Relaxed surfaces of Hg2GeSiP4 (I-4)

Miller indices refer to the conventional cell with roughly a = 5.7 Å, c = 10.8 Å. A slab's termination, or an adsorbate's site, needn't be the most stable one. Unless it was free, the lattice is the bulk crystal's, which may come from another functional.

A (121) slab (5 Ge, 10 Hg, 20 P and 5 Si atoms), relaxed in r2SCAN with the first 15 atoms held:
40
Lattice="6.7137 0 0 0.5102 10.4632 0 0 0 25.9964" pbc="T T F"
Hg 4.816 9.036 10.884
P 5.508 2.9 11.123
Si 3.357 2.318 11.502
P 4.637 6.763 12.019
Ge 2.408 6.063 12.121
P 3.31 0.283 12.486
Hg 1.459 9.808 12.74
P 2.381 3.842 12.856
Hg 6.714 3.09 13.358
P 1.202 7.418 13.598
Si 5.765 6.835 13.977
P 6.535 0.817 14.494
Ge 4.306 0.117 14.596
P 5.717 4.801 14.961
Hg 3.357 3.863 15.214
P 6.84 8.853 7.239
P 6.054 0.632 7.339
P 5.052 5.366 7.567
Ge 4.95 7.58 7.829
Hg 3.773 1.014 8.196
Hg 2.893 4.893 8.637
P 3.441 9.022 8.653
Si 1.369 8.349 9.124
P 2.208 2.402 9.492
Ge 6.705 1.398 9.579
P 1.314 6.257 9.993
Hg 5.674 5.256 10.207
P 7.188 9.785 10.549
P 4.825 8.362 15.364
Hg 2.36 7.8 15.942
P 2.983 1.454 15.985
Si 0.85 0.843 16.533
P 2.273 5.322 16.931
Ge 6.717 4.723 17.111
Hg 4.717 1.821 17.615
Hg 6.267 8.159 17.741
P 1.614 9.478 17.746
P 0.265 2.512 18.027
P 5.476 5.975 18.673
Si 3.246 6.265 18.705

A (211) slab (10 Ge, 20 Hg, 40 P and 10 Si atoms), relaxed in r2SCAN with the first 32 atoms held:
80
Lattice="10.4756 0 0 0.654 13.4114 0 0 0 26.5134" pbc="T T F"
Si 6.781 1.13 10.976
Si 7.108 7.836 10.976
P 7.564 3.245 11.122
P 7.891 9.951 11.122
Ge 3.086 2.26 11.594
Ge 3.413 8.966 11.594
P 3.76 4.46 12.019
P 4.087 11.165 12.019
Hg 9.868 3.39 12.213
Hg 10.194 10.096 12.213
P 0.347 5.707 12.7
P 0.674 12.413 12.7
Hg 6.173 4.521 12.832
Hg 6.5 11.226 12.832
P 6.848 0.15 13.011
P 7.175 6.855 13.011
Si 2.478 5.651 13.45
Si 2.805 12.357 13.45
P 2.935 1.06 13.596
P 3.262 7.766 13.596
Ge 8.932 0.075 14.069
Ge 9.259 6.781 14.069
P 9.606 2.275 14.494
P 9.933 8.98 14.494
Hg 5.238 1.205 14.688
Hg 5.565 7.911 14.688
P 6.193 3.522 15.175
P 6.52 10.228 15.175
Hg 1.543 2.336 15.306
Hg 1.87 9.041 15.306
P 2.545 4.67 15.486
P 2.872 11.376 15.486
P 2.207 8.071 7.227
P 9.68 10.281 7.485
P 9.471 3.875 7.64
P 5.98 11.146 7.683
P 5.748 4.719 7.751
Hg 4.509 9.102 7.812
Hg 8.808 8.103 7.934
P 2.061 11.943 8.212
Hg 8.945 1.572 8.272
P 2.125 6.128 8.521
Si 1.253 9.855 8.469
Hg 4.991 2.616 8.588
Si 0.801 4.326 8.919
Ge 7.904 11.017 8.967
Ge 7.635 4.46 9.066
Hg 4.32 11.878 9.473
P 8.7 13.203 9.647
P 8.431 6.533 9.717
Hg 4.352 5.539 9.777
P 5.018 7.941 10.211
Hg 0.949 12.735 10.247
P 4.588 0.957 10.292
P 1.095 2.519 10.277
Hg 0.547 6.675 10.424
P 1.296 9.037 10.595
Si 8.648 10.218 15.948
Si 8.331 3.494 15.97
P 9.737 12.204 16.015
P 9.048 5.636 16.133
Ge 4.95 11.284 16.511
Ge 4.585 4.607 16.551
P 5.129 0.047 17.055
P 5.23 6.815 17.09
Hg 0.877 5.709 17.151
Hg 7.835 0.455 17.347
P 1.387 0.572 17.44
Hg 7.679 7.446 17.502
Si 3.435 1.303 17.654
P 1.605 8.015 17.755
Si 3.738 8.356 17.77
P 8.535 2.749 18.121
P 8.62 9.632 18.104
Ge 0.402 2.514 18.164
Hg 1.728 11.323 18.306
P 3.801 3.336 18.535
P 4.452 10.262 18.527
P 1.777 4.08 19.046
Ge 10.731 9.39 19.242

A (211) slab (8 Ge, 16 Hg, 32 P and 8 Si atoms), relaxed in r2SCAN with the first 24 atoms held:
64
Lattice="6.7137 0 0 -0.5102 10.4632 0 0 0 33.4647" pbc="T T F"
P 5.302 1.496 13.125
Hg 6.203 7.373 13.257
P 3.823 8.26 13.436
Si 5.255 3.628 13.875
P 3.104 4.307 14.021
Ge 3.796 10.346 14.494
P 2.076 0.448 14.919
Hg 2.847 6.601 15.113
P 0.486 7.442 15.6
Hg 1.898 2.855 15.731
P 6.231 3.742 15.911
Si 0.439 9.573 16.35
P 5.002 10.252 16.496
Ge 6.203 5.828 16.969
P 3.974 6.393 17.394
Hg 5.255 2.083 17.587
P 2.894 2.924 18.074
Hg 3.796 8.801 18.206
P 1.415 9.688 18.385
Si 2.847 5.055 18.825
P 0.696 5.735 18.971
Ge 1.898 1.31 19.443
P 6.382 1.876 19.868
Hg 0.439 8.028 20.062
Ge 4.407 3.85 7.223
P 2.086 3.451 7.352
P 0.708 0.189 7.962
Hg 1.227 5.647 8.078
P 5.944 7.017 8.2
Hg 2.443 9.945 8.459
Si 0.935 2.28 8.903
P 5.468 2.875 9.055
Ge 6.273 8.89 9.476
Hg 5.249 5.363 10.041
P 4.092 9.489 10.147
P 2.798 6.026 10.535
Hg 4.291 1.563 10.802
P 1.893 2.345 10.97
Si 2.826 8.085 11.413
P 0.705 8.845 11.555
Ge 1.887 4.45 11.987
P 6.34 4.97 12.403
Hg 0.948 0.673 12.595
Hg 6.066 4.29 20.472
P 4.78 8.87 20.594
P 3.794 5.22 20.882
Si 5.266 0.549 21.296
P 3.091 1.168 21.506
Ge 3.804 7.288 22.017
Hg 2.833 3.503 22.466
P 1.522 7.704 22.509
P 0.429 4.307 22.743
P 6.321 0.654 23.328
Hg 1.44 10.096 23.276
Si 0.39 6.209 23.877
P 5.056 7.324 24.058
Ge 6.272 2.81 24.228
P 4.129 3.488 24.766
Hg 4.204 9.992 24.821
Hg 3.376 5.977 25.235
Si 2.669 2.112 25.56
P 2.057 10.441 25.913
P 1.078 5.559 26.014
P 0.845 3.309 26.173

A (121) slab (8 Ge, 16 Hg, 32 P and 8 Si atoms), relaxed in r2SCAN with the first 24 atoms held:
64
Lattice="6.7137 0 0 0.5102 10.4632 0 0 0 33.6979" pbc="T T F"
P 1.412 6.229 13.382
Hg 5.765 5.29 13.636
P 0.483 9.788 13.752
Hg 4.816 9.036 14.254
P 5.508 2.9 14.494
Si 3.357 2.318 14.873
P 4.637 6.763 15.39
Ge 2.408 6.063 15.492
P 3.31 0.283 15.857
Hg 1.459 9.808 16.11
P 2.381 3.842 16.226
Hg 6.714 3.09 16.729
P 1.202 7.418 16.969
Si 5.765 6.835 17.348
P 6.535 0.817 17.865
Ge 4.306 0.117 17.967
P 5.717 4.801 18.331
Hg 3.357 3.863 18.585
P 4.789 8.36 18.701
Hg 2.408 7.608 19.204
P 3.1 1.472 19.443
Si 0.949 0.89 19.823
P 2.229 5.335 20.34
Ge 6.714 4.635 20.441
P 5.23 0.883 7.339
Ge 2.232 2.804 7.689
P 4.693 3.002 7.87
P 4.166 7.802 8.285
Si 4.17 10.079 8.284
Hg 1.972 6.649 8.881
P 2.054 0.842 9.036
Hg 6.988 10.312 9.33
P 1.241 4.279 9.372
Si 5.79 3.646 9.817
P 7.1 8.108 10.443
Ge 4.862 7.426 10.509
P 5.716 1.735 10.996
Hg 3.34 0.817 11.235
P 4.792 5.186 11.198
Hg 2.345 4.523 11.634
P 3.654 8.813 12.019
Si 1.495 8.273 12.407
P 2.212 2.304 12.949
Ge 6.728 1.546 13.038
P 1.389 9.308 20.777
Hg 5.74 8.314 21.05
P 6.664 2.413 21.19
Hg 4.269 1.585 21.667
P 5.556 5.964 22.021
Si 3.394 5.379 22.264
Ge 2.428 9.113 22.829
P 4.678 9.813 22.869
P 3.321 3.369 23.339
Hg 0.836 2.676 23.531
P 2.248 6.863 23.571
P 0.626 0.037 24.217
Hg 6.609 6.153 24.454
Si 5.804 9.799 24.875
Ge 4.865 2.973 25.02
Hg 3.847 7.303 25.321
P 6.763 3.918 25.639
Hg 2.37 0.476 25.798
P 5.952 8.007 26.199
P 4.658 1.035 26.308

A (121) slab (8 Ge, 16 Hg, 32 P and 8 Si atoms), relaxed in r2SCAN with the first 24 atoms held:
64
Lattice="6.7137 0 0 0.5102 10.4632 0 0 0 33.4204" pbc="T T F"
Hg 6.714 3.09 13.358
P 1.202 7.418 13.598
Si 5.765 6.835 13.977
P 6.535 0.817 14.494
Ge 4.306 0.117 14.596
P 5.717 4.801 14.961
Hg 3.357 3.863 15.214
P 4.789 8.36 15.33
Hg 2.408 7.608 15.833
P 3.1 1.472 16.073
Si 0.949 0.89 16.452
P 2.229 5.335 16.969
Ge 6.714 4.635 17.07
P 1.412 9.319 17.435
Hg 5.765 8.38 17.689
P 6.686 2.415 17.805
Hg 4.306 1.662 18.308
P 5.508 5.99 18.547
Si 3.357 5.408 18.926
P 4.637 9.853 19.443
Ge 2.408 9.153 19.545
P 3.31 3.373 19.91
Hg 0.949 2.435 20.164
P 2.381 6.932 20.28
P 6.093 0.549 7.33
P 6.876 8.781 7.268
P 5.045 5.34 7.535
Ge 4.959 7.546 7.843
Hg 3.81 0.953 8.174
Hg 2.888 4.891 8.61
P 3.467 8.983 8.697
Si 1.381 8.331 9.176
P 2.217 2.364 9.416
Ge 6.764 1.27 9.547
P 1.317 6.228 9.994
Hg 5.697 5.187 10.165
P 0.542 9.733 10.663
P 5.566 2.801 10.975
Hg 4.827 9.029 10.951
Si 3.37 2.346 11.409
P 4.64 6.723 11.973
Ge 2.385 6.068 12.117
P 3.341 0.335 12.462
P 2.4 3.835 12.801
Hg 1.595 9.82 12.942
Hg 6.709 6.209 20.828
P 0.729 0.052 21.068
Si 5.772 9.968 21.425
P 6.529 3.936 21.909
Ge 4.332 3.136 22.006
P 5.75 7.927 22.389
Hg 3.376 7.059 22.609
P 4.374 0.982 22.86
P 3 4.564 23.337
Hg 1.897 0.439 23.394
Si 0.881 3.955 23.934
P 2.282 8.414 24.391
Ge 6.723 7.818 24.545
Hg 4.712 4.928 24.984
P 1.172 2.142 25.174
Hg 5.894 0.758 25.364
P 6.975 5.602 25.44
P 5.478 9.055 26.121
Si 3.253 9.404 26.136

A (211) slab (16 Ge, 32 Hg, 64 P and 16 Si atoms), relaxed in r2SCAN with the first 48 atoms held:
128
Lattice="10.4756 0 0 0.654 13.4114 0 0 0 33.9374" pbc="T T F"
Si 2.478 5.651 13.45
Si 2.805 12.357 13.45
P 2.935 1.06 13.596
P 3.262 7.766 13.596
Ge 8.932 0.075 14.069
Ge 9.259 6.781 14.069
P 9.606 2.275 14.494
P 9.933 8.98 14.494
Hg 5.238 1.205 14.688
Hg 5.565 7.911 14.688
P 6.193 3.522 15.175
P 6.52 10.228 15.175
Hg 1.543 2.336 15.306
Hg 1.87 9.041 15.306
P 2.545 4.67 15.486
P 2.872 11.376 15.486
Si 8.324 3.466 15.925
Si 8.651 10.171 15.925
P 9.107 5.581 16.071
P 9.434 12.287 16.071
Ge 4.63 4.596 16.544
Ge 4.957 11.302 16.544
P 4.976 0.089 16.969
P 5.303 6.795 16.969
Hg 0.935 5.726 17.162
Hg 1.262 12.432 17.162
P 1.563 1.337 17.649
P 1.89 8.043 17.649
Hg 7.389 0.151 17.781
Hg 7.716 6.856 17.781
P 8.391 2.485 17.96
P 8.718 9.191 17.96
Si 3.695 1.281 18.4
Si 4.022 7.986 18.4
P 4.478 3.396 18.546
P 4.805 10.102 18.546
Ge 10.476 2.411 19.018
Ge 10.803 9.117 19.018
P 0.673 4.61 19.443
P 1 11.316 19.443
Hg 6.781 3.541 19.637
Hg 7.108 10.247 19.637
P 7.736 5.858 20.124
P 8.063 12.564 20.124
Hg 3.086 4.671 20.256
Hg 3.413 11.377 20.256
P 3.761 0.3 20.435
P 4.088 7.006 20.435
P 2.186 8.069 7.268
P 9.665 10.219 7.477
P 9.431 3.934 7.643
P 5.991 11.108 7.605
P 5.724 4.755 7.763
Hg 4.494 9.095 7.844
Hg 8.798 8.057 8.019
P 1.976 11.931 8.207
Hg 8.893 1.623 8.262
Si 1.218 9.824 8.516
Hg 4.987 2.641 8.592
P 2.094 6.167 8.579
Si 0.762 4.383 8.917
Ge 7.897 11.018 8.912
Ge 7.602 4.496 9.091
Hg 4.294 12.028 9.245
P 8.665 13.203 9.601
Hg 4.346 5.569 9.794
P 8.383 6.549 9.835
P 1.113 2.512 10.188
P 5.005 7.975 10.244
Hg 0.853 12.743 10.224
P 4.545 0.961 10.269
Hg 0.53 6.652 10.545
P 1.254 9.032 10.655
Si 6.728 1.051 10.992
P 7.555 3.173 11.077
Si 7.068 7.919 11.077
P 7.881 10.014 11.092
Ge 3.045 2.288 11.572
Ge 3.4 8.983 11.615
P 4.01 11.227 11.898
P 3.795 4.468 12.018
Hg 9.92 3.146 12.084
Hg 10.112 10.151 12.255
P 0.68 12.457 12.696
Hg 6.227 4.484 12.824
P 0.324 5.564 12.77
Hg 6.364 11.209 12.786
P 6.829 0.109 13.032
P 7.167 6.846 13.056
Si 10.194 12.531 20.833
Si 9.857 5.747 20.893
P 10.682 7.869 21.013
P 10.288 1.236 21.053
Ge 5.863 0.264 21.507
Ge 6.172 6.891 21.524
P 6.721 9.164 21.927
P 6.512 2.474 21.95
Hg 2.137 1.377 22.104
Hg 2.52 8.084 22.119
P 3.107 3.69 22.572
Hg 9.143 9.114 22.563
P 3.367 10.426 22.703
Hg 8.898 2.598 22.824
P 10.183 11.471 22.8
P 9.894 4.939 22.968
Si 5.208 3.692 23.401
P 6.292 5.671 23.504
Si 5.513 10.385 23.452
P 6.264 12.519 23.565
Ge 1.532 4.756 23.927
Ge 1.7 11.497 23.976
P 1.758 0.281 24.506
P 2.339 6.93 24.494
Hg 8.607 12.561 24.492
Hg 5.021 7.344 24.806
Hg 4.243 0.874 24.907
P 9.056 7.441 24.868
Si 0.625 8.175 25.07
P 8.628 1.45 25.207
Si 0.281 1.834 25.177
P 5.137 3.076 25.545
Ge 8.077 9.376 25.602
P 5.743 9.63 25.591
P 1.022 3.733 25.945
Hg 8.805 4.75 25.871
P 0.979 10.212 25.946
P 9.437 10.963 26.444
Ge 7.249 2.811 26.679

A (110) slab with CO added as an adsorbate (1 C, 6 Ge, 12 Hg, 1 O, 24 P and 6 Si atoms), relaxed in r2SCAN with the first 26 atoms held:
50
Lattice="8.0488 0 0 0 10.7466 0 0 0 26.2132" pbc="T T F"
Ge 7.568 5.713 5.668
P 1.171 7.192 5.732
P 6.883 2.413 5.924
Hg 7.872 0.311 6.607
P 3.693 9.35 7.191
P 7.945 3.871 7.303
Si 2.043 7.9 7.633
P 4.328 4.115 7.783
Si 6.096 2.752 8.013
Hg 5.702 8.199 7.979
P 0.127 9.148 8.056
Hg 2.109 2.992 8.16
Hg 3.936 10.469 9.436
P 2.212 6.631 9.537
P 6.086 1.229 9.678
Ge 4.055 5.201 9.822
Ge 8.022 10.635 9.89
P 1.899 1.232 10.009
P 5.933 6.607 9.968
Hg 0.122 5.454 10.055
P 7.928 9.166 11.723
Si 2.017 2.555 11.835
P 3.792 3.955 11.813
Hg 2.151 7.897 11.783
Si 6.024 7.928 11.814
Hg 5.89 2.524 11.866
P 4.251 9.33 11.834
P 0.114 3.793 11.926
Hg 7.914 0.076 13.591
P 6.138 6.598 13.635
P 2.104 1.232 13.674
Ge 0.02 5.266 13.754
Ge 3.986 10.579 13.821
P 1.957 6.607 13.972
P 5.831 1.263 14.114
Hg 4.098 5.082 14.226
Hg 5.921 8.356 15.47
P 7.925 3.785 15.58
Si 1.942 8.134 15.632
Hg 2.342 2.807 15.668
P 3.716 9.496 15.857
Si 6.013 2.53 16.016
P 0.083 9.242 16.336
P 4.346 3.961 16.475
Hg 0.197 5.672 17.058
P 1.155 7.799 17.719
Ge 0.537 0.359 17.904
P 6.909 1.819 17.906
C 1.475 3.989 19.343
O 1.829 3.349 20.199

A (110) slab (6 Ge, 12 Hg, 24 P and 6 Si atoms), relaxed in r2SCAN with the first 26 atoms held:
48
Lattice="8.0488 0 0 0 10.7466 0 0 0 26.2132" pbc="T T F"
Ge 7.568 5.713 5.668
P 1.171 7.192 5.732
P 6.883 2.413 5.924
Hg 7.872 0.311 6.607
P 3.693 9.35 7.191
P 7.945 3.871 7.303
Si 2.043 7.9 7.633
P 4.328 4.115 7.783
Si 6.096 2.752 8.013
Hg 5.702 8.199 7.979
P 0.127 9.148 8.056
Hg 2.109 2.992 8.16
Hg 3.936 10.469 9.436
P 2.212 6.631 9.537
P 6.086 1.229 9.678
Ge 4.055 5.201 9.822
Ge 8.022 10.635 9.89
P 1.899 1.232 10.009
P 5.933 6.607 9.968
Hg 0.122 5.454 10.055
P 7.928 9.166 11.723
Si 2.017 2.555 11.835
P 3.792 3.955 11.813
Hg 2.151 7.897 11.783
Si 6.024 7.928 11.814
Hg 5.89 2.524 11.866
P 4.251 9.33 11.836
P 0.114 3.791 11.923
Hg 7.895 0.081 13.587
P 6.14 6.596 13.631
P 2.093 1.224 13.671
Ge 0.023 5.265 13.75
Ge 3.982 10.581 13.822
P 1.954 6.612 13.973
P 5.821 1.273 14.12
Hg 4.095 5.087 14.225
Hg 5.909 8.347 15.472
P 7.928 3.784 15.579
Si 1.932 8.145 15.631
Hg 2.373 2.784 15.663
P 3.71 9.5 15.858
Si 6.01 2.544 16.02
P 0.07 9.239 16.346
P 4.347 3.979 16.479
Hg 0.175 5.692 17.029
P 1.154 7.798 17.722
Ge 0.504 0.362 17.928
P 6.897 1.842 17.913
